Relaxed point defects in PuY3Ge3 (R3c)

Each is one defect in a periodic cell, named by the atoms that it adds and removes. Nearby atoms may have rearranged, and its site needn't be the most stable one. Unless it was free, the lattice is the bulk crystal's, which may come from another functional.

One Y vacancy (Ge24Pu8Y23, net moment 0.1 μB), relaxed in r2SCAN:
55
Lattice="6.2425 10.8124 0 -12.4851 0 0 24.9701 14.4165 10.3652" pbc="T T T"
Ge -2.361 7.72 0.633
Ge 1.58 9.009 0.613
Ge 0.734 4.86 0.697
Y -3.993 1.373 0.917
Y -5.426 6.704 0.943
Y -9.33 2.773 0.955
Pu 6.233 10.89 0.983
Ge -3.879 4.181 1.786
Ge -0.743 12.161 1.941
Ge 4.709 5.34 1.987
Y 3.956 8.595 2.217
Y 9.321 9.999 2.234
Pu -0.007 7.208 2.268
Y 5.198 13.929 2.484
Ge 6.987 8.566 3.213
Ge 7.807 12.664 3.245
Ge 3.783 11.334 3.252
Y 2.281 4.976 3.534
Y -3.082 6.385 3.541
Y 0.816 10.3 3.523
Pu 12.816 14.33 3.72
Ge 2.373 7.725 4.525
Ge 10.869 9.045 4.523
Ge 5.589 15.901 4.544
Y 5.376 6.731 4.782
Y 10.247 12.202 4.805
Pu 6.197 10.832 4.859
Ge 10.14 14.919 5.821
Ge 14.007 16.382 5.836
Ge 13.274 12.102 5.858
Y 8.492 8.577 6.119
Y 3.141 10.092 6.08
Y 7.082 13.928 6.112
Pu 18.737 18.105 6.198
Ge 8.62 11.316 7.102
Ge 17.134 12.599 7.087
Ge 11.702 19.367 7.101
Y 16.387 15.604 7.192
Pu 12.507 14.422 7.426
Y 21.815 17.22 7.395
Y 17.877 21.133 7.451
Ge 19.502 15.743 8.387
Ge 16.349 18.447 8.394
Ge 20.34 19.851 8.391
Y 14.748 12.162 8.722
Y 9.412 13.588 8.711
Y 13.296 17.521 8.703
Pu 24.988 21.643 8.737
Ge 14.853 14.923 9.669
Ge 23.346 16.235 9.679
Ge 17.96 22.961 9.74
Y 17.887 13.951 9.982
Pu 18.74 18.034 10.026
Y 22.751 19.39 9.979
Y 28.057 20.719 10.059

One Pu vacancy (Ge24Pu7Y24, net moment 4.9 μB), relaxed in r2SCAN:
55
Lattice="6.2425 10.8124 0 -12.4851 0 0 24.9701 14.4165 10.3652" pbc="T T T"
Ge 0.768 4.881 0.668
Ge -2.4 7.707 0.668
Ge 1.632 9.037 0.668
Y -3.98 1.35 0.948
Y -9.326 2.772 0.948
Y -5.422 6.691 0.948
Ge -3.894 4.076 1.951
Ge 4.66 5.403 1.951
Ge -0.766 12.146 1.951
Y 4.181 8.767 2.126
Y 9.044 10.05 2.126
Y 5.502 13.62 2.126
Pu 0 7.208 2.272
Ge 7.02 8.426 3.344
Ge 3.787 11.333 3.344
Ge 7.921 12.679 3.344
Y 2.276 4.939 3.538
Y -3.103 6.372 3.538
Y 0.827 10.314 3.538
Pu 12.485 14.416 3.598
Ge 2.396 7.726 4.46
Ge 10.838 9.024 4.46
Ge 5.493 15.686 4.46
Pu 6.243 10.812 4.85
Y 10.26 12.121 4.844
Y 15.585 13.637 4.844
Y 11.61 17.491 4.844
Ge 13.248 12.145 5.851
Ge 10.137 14.892 5.851
Ge 14.071 16.213 5.851
Y 8.501 8.552 6.13
Y 3.156 9.987 6.13
Y 7.071 13.898 6.13
Pu 18.728 18.021 6.074
Ge 8.617 11.291 7.139
Ge 17.126 12.629 7.139
Ge 11.712 19.329 7.139
Y 16.459 15.781 7.442
Y 21.801 17.176 7.442
Y 17.922 21.105 7.442
Pu 12.485 14.416 7.576
Ge 19.462 15.722 8.418
Ge 16.37 18.534 8.418
Ge 20.351 19.806 8.418
Y 14.743 12.181 8.729
Y 9.42 13.579 8.729
Y 13.292 17.489 8.729
Pu 24.97 21.625 8.754
Ge 14.823 14.93 9.705
Ge 23.356 16.185 9.705
Ge 18.003 22.947 9.705
Pu 18.728 18.021 10.044
Y 22.718 19.335 10.063
Y 28.079 20.819 10.063
Y 24.114 24.72 10.063

One Ge vacancy (Ge23Pu8Y24, net moment 0.4 μB), relaxed in r2SCAN:
55
Lattice="6.2425 10.8124 0 -12.4851 0 0 24.9701 14.4165 10.3652" pbc="T T T"
Ge 0.79 4.93 0.634
Ge -2.373 7.693 0.654
Ge 1.648 9.08 0.696
Y -3.996 1.333 0.942
Y -5.409 6.667 0.947
Pu 6.309 10.803 0.942
Y 3.155 2.785 0.966
Ge 4.641 5.43 1.949
Ge -3.813 4.031 1.982
Ge -0.778 12.108 1.951
Y -0.777 3.149 2.209
Y 4.037 8.548 2.21
Y 9.316 9.982 2.249
Pu 0.01 7.215 2.276
Ge 6.977 8.537 3.233
Ge 7.809 12.607 3.239
Y -3.075 6.387 3.546
Y 0.743 10.233 3.546
Y 2.272 4.995 3.551
Pu 12.5 14.405 3.577
Ge 2.409 7.765 4.519
Ge 10.848 9.006 4.548
Ge 5.494 15.741 4.529
Y 10.201 12.173 4.826
Y 15.601 13.607 4.828
Pu 6.123 10.822 4.856
Y 11.654 17.509 4.851
Ge 13.306 12.094 5.787
Ge 10.115 14.906 5.831
Ge 14.099 16.215 5.818
Y 8.473 8.571 6.132
Y 7.06 13.888 6.12
Y 15.601 9.967 6.239
Pu 18.746 18.028 6.174
Ge 8.603 11.307 7.111
Ge 17.109 12.604 7.098
Ge 11.71 19.325 7.155
Pu 12.497 14.391 7.441
Y 16.479 15.777 7.416
Y 17.907 21.099 7.404
Y 21.816 17.176 7.456
Ge 19.504 15.707 8.436
Ge 16.355 18.509 8.413
Ge 20.316 19.817 8.463
Y 14.742 12.174 8.74
Y 9.419 13.584 8.721
Y 13.316 17.495 8.721
Pu 24.985 21.631 8.766
Ge 14.883 14.915 9.707
Ge 17.981 22.914 9.7
Ge 23.371 16.219 9.758
Y 22.714 19.374 10.02
Y 28.072 20.8 10.008
Y 24.142 24.703 10.02
Pu 18.709 17.994 10.066
